Relaxed surfaces of LiInMg2Te4 (I-42m)

Miller indices refer to the conventional cell with roughly a = 6.4 Å, c = 12.8 Å. A slab's termination, or an adsorbate's site, needn't be the most stable one. Unless it was free, the lattice is the bulk crystal's, which may come from another functional.

A (001) slab (2 In, 2 Li, 4 Mg and 8 Te atoms), relaxed in r2SCAN+rVV10:
16
Lattice="6.4594 0 0 0 6.4594 0 0 0 27.0331" pbc="T T F"
Te 4.71 1.465 8.742
Te 1.749 4.994 8.742
Mg 0 3.23 9.714
In 3.23 3.23 10.225
Li 0 0 10.301
Te 1.481 1.713 11.947
Te 4.979 4.747 11.947
Mg 3.23 0 13.27
Mg 0 3.23 13.763
Te 4.71 1.517 15.086
Te 1.749 4.942 15.086
Li 3.23 3.23 16.732
In 0 0 16.808
Mg 3.23 0 17.319
Te 1.48 1.764 18.291
Te 4.979 4.695 18.291
